Relaxed structures: Fm-3m NbN(100) on P6/mmm ThIr5(10-10)

7 cells of NbN(100) on 3 of ThIr5(10-10), with [013] along [1-213]; the film is strained by +3.1% and −1.9% in the plane and +0.1% along its normal. The learned potential PET-MAD placed the film on the substrate, for up to three pairs of terminations. DFT then relaxed up to 6 Å on each side of the interface, with the rest of the substrate held and the rest of the film rigid, and the same atoms of each slab alone.

The interface (45 Ir, 42 N, 42 Nb and 9 Th atoms), relaxed in r2SCAN+rVV10:
138
Lattice="4.3327 5.281 0 -8.6655 5.281 0 0 0 38.4" pbc="T T F"
Ir -6.502 5.432 6.591
Ir -2.169 5.432 6.591
Ir 2.163 5.432 6.591
Th -0.038 2.402 6.842
Th -4.371 7.683 6.842
Th -0.038 7.683 6.842
Ir -4.336 5.081 8.011
Ir -0.003 5.081 8.011
Ir -4.336 10.362 8.011
Ir -2.175 3.677 8.616
Ir 2.158 3.677 8.616
Ir -2.175 8.958 8.616
Ir -6.508 6.298 9.051
Ir -2.176 6.298 9.051
Ir 2.157 6.298 9.051
Ir -0.003 2.53 9.677
Ir -4.336 7.811 9.677
Ir -0.003 7.811 9.677
Ir -2.174 2.683 11.102
Ir 2.159 2.683 11.102
Ir -2.174 7.964 11.102
Th -4.39 5.22 11.19
Th -0.057 5.22 11.19
Th 4.276 5.22 11.19
Ir -4.333 2.64 12.642
Ir 0 2.64 12.642
Ir -4.333 7.922 12.642
Ir -2.166 1.32 13.404
Ir -6.499 3.961 13.404
Ir -2.166 3.961 13.404
Ir 2.166 3.961 13.404
Ir -6.499 6.601 13.404
Ir -2.166 6.601 13.404
Ir -8.636 5.297 14.164
Ir -4.36 5.322 14.211
Ir 0.005 5.191 14.447
Th -4.399 2.739 15.421
Th -4.322 7.956 15.474
Th 0.079 2.535 15.728
Ir 2.304 5.303 15.714
Ir -6.544 5.254 15.792
Ir -2.284 5.297 15.764
Ir -0.009 5.499 17.091
Ir -4.309 5.363 17.566
Ir -4.373 10.495 17.612
Ir -2.147 1.406 17.848
Ir -1.957 4.023 18.039
Ir 1.996 4.066 18.13
Ir -6.569 6.656 18.074
Ir -4.223 2.738 18.206
Ir -6.467 4.033 18.199
Ir -2.099 6.665 18.244
Ir -4.409 7.976 18.219
Ir -0.124 2.502 18.966
Nb -3.987 4.616 20.101
Nb 2.849 5.823 20.287
Nb 2.319 2.844 20.397
Nb -7.041 5.245 20.351
Nb -0.37 6.927 20.473
Nb -3.292 7.588 20.49
Nb -1.114 4.025 20.693
N 0.477 1.727 20.823
N 0.827 5.183 20.848
N -2.955 2.9 20.934
N -2.241 5.755 20.913
N -5.181 6.354 20.877
N -4.599 9.465 20.859
N -1.48 8.757 20.959
N 2.156 3.054 22.75
N 2.755 6.187 22.751
N -0.896 3.824 22.861
Nb 1.089 4.908 22.91
N -7.093 5.292 22.868
N -0.292 6.798 22.89
N -3.418 7.65 22.884
Nb 0.299 1.84 22.971
Nb -2.897 2.828 22.992
N -4.072 4.682 22.957
Nb -2.211 5.732 23.043
Nb -5.321 6.515 23.004
Nb -4.693 9.582 23.011
Nb -1.464 8.695 23.061
Nb 2.829 5.886 25.023
Nb 2.186 3.041 25.082
Nb -1.099 3.845 25.05
Nb -3.884 4.426 25.146
N 0.818 4.985 25.11
Nb -7.157 5.583 25.105
Nb -0.41 6.99 25.112
Nb -3.219 7.577 25.084
N 0.15 2.081 25.151
N -2.723 2.44 25.175
N -5.918 3.692 25.206
N -2.157 5.716 25.204
N -5.108 6.415 25.172
N -4.474 9.377 25.186
Nb 0.314 1.952 27.299
Nb -2.781 2.707 27.299
N 2.171 3.084 27.299
N -0.924 3.839 27.299
N -4.019 4.593 27.299
Nb 0.933 4.97 27.299
N -7.114 5.347 27.299
Nb -2.162 5.725 27.299
N 2.79 6.102 27.299
Nb -5.257 6.479 27.299
N -0.305 6.856 27.299
N -3.4 7.611 27.299
Nb -1.543 8.742 27.299
Nb -4.638 9.497 27.299
N 0.312 1.955 29.46
N -2.783 2.709 29.46
N 0.931 4.972 29.46
N -2.164 5.727 29.46
N -5.258 6.481 29.46
N -1.545 8.745 29.46
N -4.639 9.499 29.46
Nb 2.169 3.087 29.645
Nb -0.926 3.841 29.645
Nb -4.021 4.595 29.645
Nb -7.115 5.35 29.645
Nb 2.788 6.104 29.645
Nb -0.307 6.859 29.645
Nb -3.401 7.613 29.645
Nb 0.315 1.955 31.564
Nb -2.78 2.71 31.564
Nb 0.934 4.973 31.564
Nb -2.161 5.728 31.564
Nb -5.256 6.482 31.564
Nb -1.542 8.745 31.564
Nb -4.637 9.5 31.564
N 2.174 3.087 31.838
N -0.921 3.842 31.838
N -4.016 4.596 31.838
N -7.111 5.35 31.838
N 2.793 6.105 31.838
N -0.302 6.859 31.838
N -3.397 7.614 31.838

The slab of P6/mmm ThIr5(10-10) alone (45 Ir and 9 Th atoms), relaxed in r2SCAN+rVV10:
54
Lattice="4.3327 5.281 0 -8.6655 5.281 0 0 0 25.6" pbc="T T F"
Ir -6.502 5.432 6.773
Ir -2.169 5.432 6.773
Ir 2.163 5.432 6.773
Th -0.038 2.402 7.023
Th -4.371 7.683 7.023
Th -0.038 7.683 7.023
Ir -4.336 5.081 8.192
Ir -0.003 5.081 8.192
Ir -4.336 10.362 8.192
Ir -2.175 3.677 8.798
Ir 2.158 3.677 8.798
Ir -2.175 8.958 8.798
Ir -6.508 6.298 9.233
Ir -2.176 6.298 9.233
Ir 2.157 6.298 9.233
Ir -0.003 2.53 9.859
Ir -4.336 7.811 9.859
Ir -0.003 7.811 9.859
Ir -2.174 2.683 11.284
Ir 2.159 2.683 11.284
Ir -2.174 7.964 11.284
Th -4.39 5.22 11.372
Th -0.057 5.22 11.372
Th 4.276 5.22 11.372
Ir -4.333 2.64 12.823
Ir 0 2.64 12.823
Ir -4.333 7.922 12.823
Ir -2.166 1.32 13.585
Ir -6.499 3.961 13.585
Ir -2.166 3.961 13.585
Ir 2.166 3.961 13.585
Ir -6.499 6.601 13.585
Ir -2.166 6.601 13.585
Ir -8.634 5.28 14.447
Ir -4.3 5.279 14.445
Ir 0.032 5.279 14.447
Th -0.221 2.647 15.801
Th -4.549 7.932 15.797
Th -0.219 7.932 15.799
Ir -6.438 5.294 15.894
Ir -2.107 5.295 15.894
Ir 2.226 5.294 15.895
Ir -2.87 3.943 17.976
Ir 1.46 3.942 17.976
Ir -7.208 6.633 17.966
Ir -2.87 6.633 17.965
Ir 1.464 6.634 17.967
Ir -2.876 9.223 17.975
Ir -5.032 5.279 18.236
Ir -0.697 5.283 18.247
Ir 3.633 5.278 18.255
Ir -0.724 2.641 18.595
Ir -5.059 7.915 18.59
Ir -0.724 7.922 18.588

The strained slab of Fm-3m NbN(100) alone (42 N and 42 Nb atoms), relaxed in r2SCAN+rVV10:
84
Lattice="4.3327 5.281 0 -8.6655 5.281 0 0 0 25.6" pbc="T T F"
N 0.79 1.679 7.135
N -1.125 8.511 7.122
N -2.334 2.442 7.186
N 1.344 4.761 7.181
N -1.697 5.443 7.174
N -4.844 6.232 7.184
N -4.186 9.213 7.151
Nb -0.438 3.516 7.484
Nb -3.557 4.337 7.492
Nb -6.68 5.057 7.461
Nb 3.272 5.806 7.486
Nb 0.093 6.671 7.476
Nb -2.943 7.295 7.484
Nb -6.055 8.157 7.483
Nb -2.462 2.577 9.438
Nb -4.811 6.237 9.447
Nb -4.332 9.424 9.436
Nb 0.658 1.782 9.46
Nb 1.375 4.63 9.459
N -6.704 5.127 9.535
Nb -1.847 5.629 9.463
Nb -1.131 8.464 9.452
N -0.598 3.688 9.565
N -3.653 4.405 9.622
N 3.071 5.988 9.581
N 0.136 6.552 9.565
N -3.083 7.525 9.569
N -6.044 8.066 9.593
N 0.778 1.663 11.67
N -2.291 2.392 11.654
N 1.44 4.616 11.673
N -1.729 5.46 11.68
N -4.751 6.119 11.662
N -1.071 8.408 11.667
N -4.184 9.234 11.655
Nb -0.446 3.565 11.805
Nb -3.526 4.21 11.847
Nb -6.603 5.027 11.827
Nb 3.251 5.8 11.812
Nb 0.222 6.497 11.834
Nb -2.972 7.345 11.799
Nb -5.961 7.982 11.844
Nb 0.537 1.901 13.91
Nb -2.558 2.656 13.91
N 2.394 3.033 13.91
N -0.701 3.787 13.91
N -3.796 4.542 13.91
Nb 1.156 4.919 13.91
N -6.891 5.296 13.91
Nb -1.939 5.673 13.91
N 3.013 6.051 13.91
Nb -5.034 6.428 13.91
N -0.082 6.805 13.91
N -3.177 7.56 13.91
Nb -1.32 8.691 13.91
Nb -4.415 9.446 13.91
N 0.535 1.904 16.071
N -2.559 2.658 16.071
N 1.154 4.921 16.071
N -1.94 5.676 16.071
N -5.035 6.43 16.071
N -1.321 8.694 16.071
N -4.416 9.448 16.071
Nb 2.392 3.035 16.255
Nb -0.702 3.79 16.255
Nb -3.797 4.544 16.255
Nb -6.892 5.299 16.255
Nb 3.011 6.053 16.255
Nb -0.084 6.808 16.255
Nb -3.178 7.562 16.255
Nb 0.538 1.904 18.175
Nb -2.557 2.659 18.175
Nb 1.157 4.922 18.175
Nb -1.938 5.676 18.175
Nb -5.033 6.431 18.175
Nb -1.319 8.694 18.175
Nb -4.414 9.448 18.175
N 2.397 3.036 18.448
N -0.698 3.791 18.448
N -3.793 4.545 18.448
N -6.888 5.299 18.448
N 3.016 6.054 18.448
N -0.079 6.808 18.448
N -3.174 7.563 18.448

The interface (45 Ir, 42 N, 42 Nb and 9 Th atoms), relaxed in r2SCAN+rVV10:
138
Lattice="4.3327 5.281 0 -8.6655 5.281 0 0 0 38.4" pbc="T T F"
Ir -4.333 5.269 6.552
Ir 0 5.269 6.552
Ir -4.333 10.55 6.552
Ir -6.498 4.019 7.032
Ir -2.165 4.019 7.032
Ir 2.167 4.019 7.032
Ir -6.498 6.525 7.034
Ir -2.165 6.525 7.034
Ir 2.167 6.525 7.034
Ir 0 2.629 7.2
Ir -4.333 7.91 7.2
Ir 0 7.91 7.2
Ir -2.166 2.639 9.184
Ir -6.499 7.92 9.184
Ir -2.166 7.92 9.184
Th -4.352 5.274 9.351
Th -0.019 5.274 9.351
Th 4.313 5.274 9.351
Ir 0.002 2.637 10.7
Ir -4.33 7.918 10.7
Ir 0.002 7.918 10.7
Ir -2.166 1.32 11.496
Ir -6.499 3.961 11.496
Ir -2.166 3.961 11.496
Ir 2.166 3.961 11.496
Ir -6.499 6.601 11.496
Ir -2.166 6.601 11.496
Ir 0 0 12.258
Ir -4.333 5.281 12.258
Ir 0 5.281 12.258
Th -0.029 2.623 13.743
Th -4.328 7.926 13.704
Ir -6.505 5.206 13.789
Ir 2.162 5.386 13.801
Th 0.003 7.908 13.812
Ir -2.152 5.248 13.853
Ir -4.311 5.295 15.203
Ir -0.021 5.253 15.254
Ir -4.335 10.531 15.289
Ir 2.141 3.906 15.907
Ir -6.501 6.611 15.957
Ir -2.101 9.2 16.092
Ir -2.209 3.924 16.239
Ir -2.141 6.582 16.244
Ir 2.128 6.556 16.215
Ir -4.296 7.965 16.826
Ir -0.033 2.571 16.915
Ir 0.008 7.884 17.013
Th -4.406 5.395 18.046
Th 0.047 5.121 18.1
Th -8.578 5.252 18.188
Ir -6.457 7.955 18.215
Ir -2.187 2.461 18.639
Ir -2.155 8.078 18.55
N -1.24 8.279 20.443
Nb -6.254 7.869 20.494
N -4.965 5.988 20.638
N -2.573 2.298 20.655
N 0.562 1.288 20.753
N 1.079 4.53 20.777
Nb -0.535 3.201 20.919
Nb -6.701 4.745 20.868
N -1.881 5.244 20.866
Nb 2.806 5.719 20.948
Nb -3.154 7.112 20.871
N -4.449 9.053 20.899
Nb -3.708 4.089 20.976
Nb -0.179 6.567 20.967
Nb 0.547 1.601 22.886
Nb -4.942 5.87 22.923
N -6.188 7.777 22.942
Nb -1.304 8.318 22.898
Nb -2.491 2.103 22.968
N -0.783 3.44 23.049
Nb 1.202 4.365 23.043
N -6.923 4.899 23.02
N -3.227 7.24 23.027
Nb -4.469 9.033 23.013
N -3.66 3.998 23.087
Nb -2.005 5.395 23.073
N 3.099 5.582 23.09
N -0.042 6.319 23.085
N 0.614 1.378 25.127
N -1.382 8.363 25.099
N -2.532 2.144 25.182
N 1.068 4.597 25.219
N -1.797 5.041 25.228
N -5.069 6.041 25.168
Nb -3.049 6.955 25.233
Nb -6.301 7.991 25.223
N -4.316 8.845 25.228
Nb -0.577 3.163 25.275
Nb -3.801 4.17 25.284
Nb -6.939 4.88 25.281
Nb 3.088 5.467 25.29
Nb -0.214 6.519 25.292
Nb 0.564 1.427 27.407
Nb -2.531 2.182 27.407
N -0.674 3.314 27.407
N -3.768 4.068 27.407
Nb 1.183 4.445 27.407
N -6.863 4.822 27.407
Nb -1.912 5.2 27.407
N 3.04 5.577 27.407
Nb -5.006 5.954 27.407
N -0.055 6.331 27.407
N -3.15 7.086 27.407
N -6.244 7.84 27.407
Nb -1.293 8.217 27.407
Nb -4.388 8.972 27.407
N 0.563 1.43 29.568
N -2.532 2.184 29.568
N 1.181 4.447 29.568
N -1.913 5.202 29.568
N -5.008 5.956 29.568
N -1.294 8.22 29.568
N -4.389 8.974 29.568
Nb -0.675 3.316 29.752
Nb -3.77 4.071 29.752
Nb -6.865 4.825 29.752
Nb 3.038 5.579 29.752
Nb -0.056 6.334 29.752
Nb -3.151 7.088 29.752
Nb -6.246 7.843 29.752
Nb 0.565 1.43 31.672
Nb -2.53 2.185 31.672
Nb 1.184 4.448 31.672
Nb -1.911 5.202 31.672
Nb -5.006 5.957 31.672
Nb -1.292 8.22 31.672
Nb -4.387 8.975 31.672
N -0.671 3.317 31.945
N -3.766 4.071 31.945
N -6.86 4.825 31.945
N 3.043 5.58 31.945
N -0.052 6.334 31.945
N -3.147 7.089 31.945
N -6.241 7.843 31.945
